Relaxed point defects in Al17O21N3 (P1)

Each is one defect in a periodic cell, named by the atoms that it adds and removes. Nearby atoms may have rearranged, and its site needn't be the most stable one. Unless it was free, the lattice is the bulk crystal's, which may come from another functional.

Ca in place of one Al atom (Al33CaN6O42, charge -1), loosely relaxed in r2SCAN:
82
Lattice="2.8381 -3.8657 -8.3717 5.5998 -7.9232 0.0009 -5.7124 -7.9225 -0.0019" pbc="T T T"
O 2.786 -17.759 -8.337
O 2.818 -13.745 -8.284
O -0.059 -13.647 -8.238
O 5.616 -13.618 -8.171
O 2.864 -5.83 -8.236
Al 1.343 -13.856 -7.054
Al 4.238 -13.874 -6.995
O 1.488 -11.92 -6.963
Al -0.022 -10.886 -6.958
Al 5.652 -10.873 -6.992
Al 4.297 -5.956 -7
Al 1.404 -5.931 -7.001
Al 2.792 -16.694 -6.878
O 1.383 -15.656 -6.897
O -1.566 -11.882 -6.931
O 4.089 -11.868 -6.931
O 7.173 -11.886 -6.938
Al 2.82 -8.781 -6.911
O 1.414 -7.742 -6.875
O 4.224 -15.688 -6.786
O 4.26 -7.776 -6.779
O -0.03 -13.814 -5.696
O 2.798 -13.757 -5.689
O 2.853 -5.796 -5.658
Al 0.036 -15.781 -5.617
O 2.634 -9.98 -5.619
O 5.814 -9.761 -5.631
Al 0.069 -7.892 -5.608
O 0.021 -5.931 -5.649
Al 2.736 -11.889 -5.495
O -2.767 -9.914 -5.467
O -0.085 -9.821 -5.495
Al 2.819 -3.929 -5.492
O 4.08 -12.026 -4.18
O -1.506 -11.789 -4.189
O -1.34 -7.932 -4.167
O 4.399 -7.637 -4.174
Al 2.786 -6.871 -4.151
N 1.283 -15.851 -4.143
Al 2.751 -14.801 -4.149
Al -0.001 -12.838 -4.122
N 1.459 -11.787 -4.137
Al -1.43 -9.859 -4.144
Al 1.362 -9.888 -4.129
Al -4.227 -9.833 -4.13
Ca 4.213 -9.824 -4.095
N 1.319 -7.972 -4.138
Al 0.072 -4.903 -4.118
N 1.538 -3.822 -4.138
O -0.085 -9.834 -2.85
Al -0.018 -15.731 -2.753
O -2.773 -9.921 -2.812
Al 0 -7.853 -2.759
O 5.865 -9.759 -2.668
Al 2.777 -3.901 -2.654
O -0.014 -13.847 -2.609
O 2.759 -13.775 -2.613
Al 2.691 -11.855 -2.644
O 2.591 -9.979 -2.629
O 0.04 -5.959 -2.648
O 2.815 -5.824 -2.647
O -1.479 -11.967 -1.501
O -1.401 -4.027 -1.51
O 1.353 -11.967 -1.361
Al -0.059 -10.94 -1.411
Al -2.804 -8.812 -1.351
N -1.301 -7.813 -1.384
N 4.353 -7.833 -1.391
O 1.443 -4.033 -1.384
Al 0.033 -3.008 -1.366
Al -1.514 -13.834 -1.301
Al 2.827 -8.819 -1.3
O -4.319 -7.784 -1.285
O 1.308 -7.813 -1.309
Al -1.453 -5.902 -1.293
Al 1.441 -5.85 -1.278
Al 1.388 -13.772 -1.229
O 2.803 -6.045 -0.069
Al -0.06 -7.918 -0.005
O -2.834 -6.02 -0.013
O 0.015 -5.953 -0.013
Al -0.002 -0.012 -0.005

Ca in place of one Al atom (Al33CaN6O42, charge +1), loosely relaxed in r2SCAN:
82
Lattice="2.8381 -3.8657 -8.3717 5.5998 -7.9232 0.0009 -5.7124 -7.9225 -0.0019" pbc="T T T"
Al 2.778 -11.785 -8.357
O 2.812 -13.731 -8.251
O 5.621 -9.882 -8.339
O 2.843 -9.821 -8.349
O 2.849 -5.79 -8.34
O -0.034 -13.637 -8.212
O 5.612 -13.626 -8.212
Al -1.421 -13.861 -7.05
Al 1.423 -5.909 -7.051
Al 1.341 -13.866 -7.012
Al 4.243 -13.861 -7.006
O -1.549 -11.828 -6.999
O 7.149 -11.827 -6.973
Al -0.023 -10.884 -7.011
Al 5.619 -10.9 -6.953
Al 2.785 -16.713 -6.894
O 1.376 -15.683 -6.862
O 1.508 -11.873 -6.924
O 4.077 -11.88 -6.923
Al 2.865 -8.781 -6.881
O 4.196 -15.681 -6.829
O 4.272 -7.759 -6.772
O 1.452 -7.745 -6.823
O 2.871 -5.668 -5.912
O -0.044 -13.851 -5.652
O 2.821 -13.733 -5.655
Al 0.001 -7.926 -5.71
O 0.01 -5.928 -5.651
Al 0.019 -15.85 -5.636
Al 2.774 -11.865 -5.496
Al -2.861 -11.835 -5.546
O -2.805 -9.924 -5.472
O -0.102 -9.854 -5.536
O 5.648 -9.869 -5.499
O 2.857 -9.901 -5.446
Al 2.745 -14.784 -4.155
O -1.505 -11.789 -4.19
O 4.156 -11.782 -4.179
N 1.011 -8.137 -4.154
O 4.549 -8.105 -4.171
O -1.398 -7.976 -4.157
Ca 2.789 -6.882 -4.171
N 1.319 -15.903 -4.137
Al 0.003 -12.818 -4.129
N 1.495 -11.791 -4.145
Al 1.359 -9.956 -4.13
Al -1.442 -9.884 -4.144
Al 4.271 -9.897 -4.137
Al 0.063 -4.897 -4.121
N 1.564 -3.874 -4.143
Al 1.45 -1.977 -4.135
Al -0.022 -15.792 -2.752
O -2.825 -9.926 -2.806
O -0.092 -9.861 -2.828
O 2.831 -9.901 -2.821
O 5.64 -9.863 -2.831
O -0.034 -13.885 -2.666
O 2.774 -13.753 -2.652
Al 2.732 -11.831 -2.66
Al -0.085 -7.844 -2.689
Al -2.917 -11.807 -2.584
O 0.014 -5.955 -2.648
O 2.802 -5.696 -2.414
O -1.441 -4.038 -1.496
O -1.455 -11.922 -1.438
O 1.377 -11.927 -1.419
Al -0.05 -10.922 -1.365
N 4.326 -7.788 -1.387
O 1.392 -3.963 -1.366
Al -0.041 -2.999 -1.399
Al 1.376 -13.752 -1.283
Al -2.821 -8.831 -1.335
Al 2.836 -8.817 -1.337
O -4.342 -7.817 -1.337
N -1.339 -7.807 -1.337
O 1.301 -7.824 -1.326
Al -1.466 -5.885 -1.282
Al -1.534 -13.78 -1.231
Al 1.442 -5.794 -1.209
O -2.857 -6.004 -0.056
Al -0.104 -15.833 -0.017
O -0.04 -13.874 -0.004

Ca in place of one Al atom (Al33CaN6O42, atomic moments summing to 0.7 μB), relaxed in r2SCAN:
82
Lattice="2.8381 -3.8657 -8.3717 5.5998 -7.9232 0.0009 -5.7124 -7.9225 -0.0019" pbc="T T T"
Al 2.773 -11.791 -8.36
O 2.807 -13.737 -8.251
O 5.613 -9.882 -8.325
O 2.838 -9.824 -8.345
O 2.841 -5.797 -8.338
O -0.039 -13.629 -8.218
O 5.612 -13.633 -8.209
Al 4.285 -5.939 -7.052
Al 1.33 -13.872 -7.012
Al 4.24 -13.864 -7.005
O -1.56 -11.827 -7.005
O 7.145 -11.835 -6.974
Al -0.032 -10.889 -7.014
Al 1.424 -5.904 -7.044
Al 2.775 -16.71 -6.891
O 1.365 -15.683 -6.857
O 1.506 -11.882 -6.926
O 4.076 -11.891 -6.924
Al 5.62 -10.903 -6.947
Al 2.873 -8.78 -6.877
O 4.197 -15.684 -6.828
O 4.274 -7.754 -6.771
O 1.453 -7.746 -6.809
O 2.871 -5.675 -5.903
O -0.053 -13.841 -5.658
O 2.824 -13.748 -5.652
Al -0.005 -7.926 -5.701
Al 0.015 -15.844 -5.592
O 0.019 -5.932 -5.647
Al 2.777 -11.881 -5.495
O -2.791 -9.922 -5.478
O -0.077 -9.855 -5.535
O 2.852 -9.915 -5.456
O 5.645 -9.879 -5.498
Al 2.836 -3.912 -5.539
Al 2.729 -14.835 -4.15
O -1.486 -11.784 -4.207
O 4.165 -11.783 -4.185
N 1.041 -8.142 -4.153
O 4.488 -8.108 -4.191
O -1.372 -7.976 -4.165
N 1.294 -15.91 -4.138
Al 0.013 -12.815 -4.135
N 1.51 -11.8 -4.144
Al 1.375 -9.971 -4.139
Al -4.253 -9.882 -4.132
Al -1.438 -9.887 -4.144
Al 4.27 -9.894 -4.141
Ca 2.78 -6.857 -4.145
Al 0.085 -4.877 -4.117
N 1.587 -3.866 -4.133
Al -0.05 -15.784 -2.781
O -2.808 -9.93 -2.797
O -0.072 -9.855 -2.837
O 2.829 -9.912 -2.817
O 5.632 -9.874 -2.836
O -0.043 -13.865 -2.671
O 2.772 -13.766 -2.655
Al 2.725 -11.841 -2.656
Al -0.087 -7.846 -2.693
O 0.023 -5.956 -2.656
Al 2.757 -3.881 -2.574
O 2.788 -5.688 -2.401
O -1.446 -4.046 -1.495
O -1.467 -11.915 -1.44
O 1.369 -11.932 -1.416
Al -0.056 -10.924 -1.374
N 4.334 -7.787 -1.411
Al -0.05 -2.998 -1.402
Al 1.363 -13.762 -1.288
Al -2.825 -8.819 -1.343
Al 2.853 -8.81 -1.335
O -4.346 -7.812 -1.34
N -1.332 -7.806 -1.344
O 1.301 -7.828 -1.329
Al -1.478 -5.895 -1.282
O 1.375 -3.961 -1.335
Al -1.548 -13.789 -1.231
Al 1.442 -5.783 -1.19
O -2.867 -6 -0.052
O -0.053 -13.865 -0.003
Al 5.583 -7.912 -0.031
